Relaxed surfaces of MgIn3N2Ni8 (P2/m)

Miller indices refer to the conventional cell with roughly a = 7.7 Å, b = 7.6 Å, c = 6.3 Å, beta = 107.8°. A slab's termination, or an adsorbate's site, needn't be the most stable one. Unless it was free, the lattice is the bulk crystal's, which may come from another functional.

A (001) slab (12 In, 4 Mg, 8 N and 32 Ni atoms), relaxed in r2SCAN:
56
Lattice="7.4766 0 0 0 7.7483 0 0 0 24.1626" pbc="T T F"
In 0 1.927 6.946
In 3.738 1.943 6.91
In 3.738 5.808 6.926
Mg 0 5.819 7.043
Ni 1.947 0.066 7.332
Ni 5.53 0.066 7.332
Ni 1.921 3.805 7.322
Ni 5.556 3.805 7.322
N 1.861 0.009 9.145
N 5.616 0.009 9.145
Ni 0 3.878 9.116
N 1.863 3.867 9.135
N 5.614 3.867 9.135
Ni 1.863 5.813 9.073
Ni 5.614 5.813 9.073
Ni 0 7.737 9.123
Ni 1.858 1.938 9.159
Ni 5.618 1.938 9.159
Ni 3.738 3.889 9.157
Ni 3.738 7.741 9.19
Ni 1.852 0 11.046
Ni 5.625 0 11.046
In 3.738 1.938 11.017
Mg 0 1.967 11.022
Ni 1.883 3.881 11.034
Ni 5.594 3.881 11.034
In 0 5.773 11.034
In 3.738 5.821 10.997
In 0 0.055 13.129
Ni 1.883 1.947 13.128
Ni 5.594 1.947 13.128
Mg 0 3.86 13.141
In 3.738 3.889 13.146
Ni 1.852 5.827 13.116
Ni 5.625 5.827 13.116
In 3.738 0.006 13.166
Ni 0 1.949 15.046
Ni 3.738 1.939 15.006
N 1.863 1.96 15.027
N 5.614 1.96 15.027
Ni 1.858 3.89 15.003
Ni 5.618 3.89 15.003
Ni 0 5.839 15.04
N 1.861 5.819 15.017
Ni 3.738 5.835 14.973
N 5.616 5.819 15.017
Ni 1.863 0.015 15.09
Ni 5.614 0.015 15.09
Ni 1.921 2.022 16.84
Ni 5.556 2.022 16.84
Ni 1.947 5.762 16.83
Ni 5.53 5.762 16.83
Mg 0 0.008 17.119
In 3.738 0.02 17.237
In 0 3.9 17.217
In 3.738 3.885 17.253

A (11-1) slab (18 In, 6 Mg, 12 N and 48 Ni atoms), relaxed in r2SCAN with the first 28 atoms held:
84
Lattice="8.3205 0 0 2.8938 9.2998 0 0 0 26.633" pbc="T T F"
N 5.607 0.151 11.616
N 2.894 4.778 11.633
Ni 6.97 0.911 12.706
Ni 4.252 0.978 12.731
Mg 5.638 3.247 12.678
Ni 2.894 3.289 12.734
Ni 4.257 5.581 12.698
Ni 9.856 5.6 12.738
In 2.896 7.9 12.682
Ni 8.501 7.939 12.734
Ni 1.531 0.997 12.771
Mg 8.47 3.331 12.791
Ni 7.139 5.667 12.763
In 5.785 7.978 12.787
N 2.894 1.8 13.836
N 8.501 6.427 13.853
In 5.607 0.252 14.916
Ni 1.536 2.616 14.945
Ni 4.257 2.583 14.915
Ni 9.863 7.247 14.898
In 0.181 0.315 15
Ni 2.894 0.284 14.958
Ni 7.139 2.62 15.017
In 2.893 4.938 14.964
In 5.788 4.929 14.951
Ni 8.501 4.933 14.958
Ni 4.424 7.284 15
Ni 7.146 7.251 14.97
N 8.01 1.436 7.652
N 5.725 6.761 7.743
In 8.362 4.732 7.908
In 2.901 4.517 8.013
Mg 5.83 0.131 8.108
Mg 5.675 9.034 8.063
Ni 1.183 2.275 8.227
Ni 6.903 2.637 8.295
Ni 5.641 4.977 8.291
Ni 4.077 6.882 8.364
Ni 7.331 7.059 8.375
Ni 3.057 9.233 8.372
Ni 4.214 2.376 8.489
Ni 9.838 6.887 8.484
N 5.549 3.305 9.345
N 2.829 7.763 9.414
In 2.872 1.553 10.459
Ni 5.639 1.673 10.484
In 8.292 1.68 10.53
Ni 4.25 4.003 10.537
Ni 6.956 4 10.456
In 5.626 6.314 10.504
Ni 4.24 8.587 10.511
Ni 7.205 8.613 10.5
Ni 9.802 8.638 10.47
Ni 1.578 3.926 10.572
In 8.527 6.197 10.582
Ni 2.905 6.284 10.571
N 8.518 3.447 16.085
N 5.802 8.074 16.101
Ni 5.772 6.533 17.132
Mg 8.538 6.605 17.144
Ni 7.132 8.882 17.145
Ni 8.5 1.921 17.182
In 2.89 1.974 17.173
In 5.782 1.958 17.205
Ni 1.52 4.238 17.154
Ni 4.392 4.264 17.166
Ni 7.174 4.279 17.172
Mg 3.043 6.617 17.171
Ni 4.451 8.907 17.172
Ni 10.018 8.93 17.154
N 0.184 0.382 18.339
N 5.78 5.071 18.327
Ni 1.555 1.236 19.238
Ni 7.088 1.168 19.239
Ni 4.332 5.837 19.195
Ni 10.053 5.819 19.235
Ni 7.177 5.908 19.193
Ni 3.015 8.054 19.205
Ni 4.399 1.169 19.261
Ni 5.745 3.471 19.251
In 8.419 3.568 19.609
In 5.683 8.181 19.619
In 8.721 8.149 19.65
In 3.144 3.531 19.795

A (100) slab (12 In, 4 Mg, 8 N and 32 Ni atoms), relaxed in r2SCAN with the first 24 atoms held:
56
Lattice="6.2419 0 0 0 7.4766 0 0 0 28.4243" pbc="T T F"
Ni 0.59 1.855 11.451
Ni 0.59 5.621 11.451
In 2.457 0 12.006
In 2.393 3.738 12.042
Ni 4.429 1.864 12.703
Ni 4.429 5.612 12.703
Ni 0 0 13.292
N 0 1.852 13.292
Ni 0 3.738 13.292
N 0 5.625 13.292
Ni 1.813 1.864 13.882
Ni 1.813 5.612 13.882
In 3.848 3.738 14.542
In 3.785 0 14.579
Ni 5.651 1.855 15.134
Ni 5.651 5.621 15.134
In 1.211 3.738 15.72
Mg 1.21 0 15.756
Ni 3.241 1.895 16.387
Ni 3.241 5.581 16.387
Ni 5.05 0 16.979
N 5.05 1.858 16.979
Ni 5.05 3.738 16.979
N 5.05 5.618 16.979
In 0.17 3.738 6.932
In 0.317 0 7.089
Ni 1.752 1.973 7.923
Ni 1.752 5.504 7.923
In 3.68 3.738 7.965
Mg 3.631 0 8.116
Ni 5.637 1.869 9.009
Ni 5.637 5.608 9.009
N 1.187 1.862 9.644
N 1.187 5.615 9.644
Ni 1.268 0 9.672
Ni 1.18 3.738 9.717
Ni 3.079 1.902 10.082
Ni 3.079 5.575 10.082
Mg 4.996 0 10.747
In 4.97 3.738 10.762
Ni 0.581 1.899 17.613
Ni 0.581 5.578 17.613
Mg 2.572 0 18.143
In 2.598 3.738 18.207
Ni 4.35 1.805 18.744
Ni 4.35 5.672 18.744
In 0.177 0 19.607
In 0.125 3.738 19.772
Ni 1.98 1.869 19.909
Ni 1.98 5.607 19.909
Ni 3.653 0 20.496
N 3.662 1.861 20.606
Ni 3.699 3.738 20.601
N 3.662 5.615 20.606
Ni 5.397 1.804 20.99
Ni 5.397 5.672 20.99

A (111) slab (18 In, 6 Mg, 12 N and 48 Ni atoms), relaxed in r2SCAN with the first 30 atoms held:
84
Lattice="9.7396 0 0 -4.2113 9.9097 0 0 0 25.0205" pbc="T T F"
N -0.662 4.15 10.735
N -2.79 9.117 10.721
In 4.404 0.557 11.089
Ni 3.378 3.03 11.096
Mg 2.304 5.495 11.065
Ni 1.259 7.998 11.085
Ni 1.803 0.878 11.616
Ni 0.764 3.354 11.621
Ni -0.275 5.829 11.625
Ni -1.342 8.309 11.621
Ni 7.89 3.678 12.145
Mg 8.964 1.212 12.176
In 6.864 6.151 12.152
Ni 5.797 8.62 12.157
N 2.19 2.558 12.507
N 0.107 7.501 12.52
Ni 6.208 1.451 12.854
In 5.174 3.922 12.871
Ni 4.121 6.401 12.862
In 3.103 8.925 12.859
Ni 3.634 1.753 13.403
Ni 2.574 4.24 13.394
Ni 1.528 6.708 13.403
Ni 0.482 9.175 13.412
In -0.046 4.49 13.947
Ni -1.065 7.015 13.944
In -2.118 9.494 13.935
Ni 1.06 2.055 13.952
N 5.077 0.948 14.299
N 2.95 5.915 14.286
In -1.484 3.759 7.344
Mg 5.931 8.66 7.507
N 3.615 7.634 7.584
Ni -0.469 1.359 7.734
Ni -2.471 6.169 7.728
In 0.786 9.67 8.084
Ni 6.701 1.737 8.247
Ni 4.708 6.417 8.176
Ni 3.402 9.274 8.16
Ni 5.722 4.037 8.294
Mg 3.107 4.433 8.41
Ni 2.231 7.048 8.572
Ni 4.242 2.077 8.843
N 8.16 0.893 9.043
In 1.614 2.109 9.048
N 6.148 5.684 9.019
In -0.413 7.094 9.021
Ni 0.455 4.64 9.314
Ni -1.618 9.546 9.331
Ni -3.157 7.479 9.811
Ni 9.688 0.004 9.86
Ni -1.043 2.492 9.932
Ni -2.111 4.975 9.926
In 3.959 7.728 10.415
Ni 7.067 0.287 10.488
In 6.109 2.794 10.473
Ni 4.983 5.26 10.485
Ni 7.05 4.75 14.533
Ni 4.991 9.707 14.493
In 5.935 7.222 14.56
Mg 8.063 2.258 14.653
Ni 4.402 5.095 15.134
Ni 6.563 0.149 15.158
Ni 5.465 2.596 15.181
Ni 3.309 7.561 15.164
Ni 3.901 0.515 15.669
Ni 1.787 5.372 15.671
In 2.765 2.933 15.992
N 5.881 4.331 16.012
Mg 0.758 8.005 15.965
N 3.899 9.207 15.982
Ni -1.929 7.927 16.156
Ni 0.174 3.221 16.334
Ni 8.836 0.818 16.729
In -0.752 5.707 16.699
Ni 6.346 5.974 16.745
Ni 7.357 3.617 16.817
Ni 5.338 8.305 16.764
In 1.632 0.279 17.04
N 8.574 2.451 17.179
Ni 4.793 3.834 17.339
Ni 2.83 8.889 17.362
In 3.747 6.324 17.644
In 5.76 1.286 17.685
